Relaxed crystal structures

Li2CdZnP2 (R3m), relaxed in HSE06:
{"group": "R3m", "cell": {"a": 4.181, "c": 20.532}, "sites": [["Li", "3a", 0, 0, 0], ["Li", "3a", 0, 0, 0.4971], ["Cd", "3a", 0, 0, 0.2483], ["Zn", "3a", 0, 0, 0.7484], ["P", "3a", 0, 0, 0.3764], ["P", "3a", 0, 0, 0.8681]]}

NaZnP (F-43m), relaxed in HSE06:
{"group": "F-43m", "cell": {"a": 6.1}, "sites": [["Zn", "4a", 0, 0, 0], ["Na", "4b", 0.5, 0.5, 0.5], ["P", "4c", 0.25, 0.25, 0.25]]}

Zn4AlP (F-43m), relaxed in LDA:
{"group": "F-43m", "cell": {"a": 10.733}, "sites": [["P", "4a", 0, 0, 0], ["Al", "4c", 0.25, 0.25, 0.25], ["Zn", "16e", 0.122, 0.122, 0.122]]}

Zn4AlP (F-43m), relaxed in HSE06:
{"group": "F-43m", "cell": {"a": 11.011}, "sites": [["P", "4a", 0, 0, 0], ["Al", "4c", 0.25, 0.25, 0.25], ["Zn", "16e", 0.1219, 0.1219, 0.1219]]}

Zn4InP (F-43m), relaxed in HSE06:
{"group": "F-43m", "cell": {"a": 11.282}, "sites": [["P", "4a", 0, 0, 0], ["In", "4c", 0.25, 0.25, 0.25], ["Zn", "16e", 0.1191, 0.1191, 0.1191]]}

Li2MgZnP2 (R3m), relaxed in HSE06:
{"group": "R3m", "cell": {"a": 4.141, "c": 20.337}, "sites": [["Li", "3a", 0, 0, 0], ["Li", "3a", 0, 0, 0.494], ["Mg", "3a", 0, 0, 0.2458], ["Zn", "3a", 0, 0, 0.7473], ["P", "3a", 0, 0, 0.373], ["P", "3a", 0, 0, 0.8691]]}

AgZnAs (F-43m), relaxed in HSE06:
{"group": "F-43m", "cell": {"a": 6.187}, "sites": [["Zn", "4a", 0, 0, 0], ["Ag", "4b", 0.5, 0.5, 0.5], ["As", "4c", 0.25, 0.25, 0.25]]}
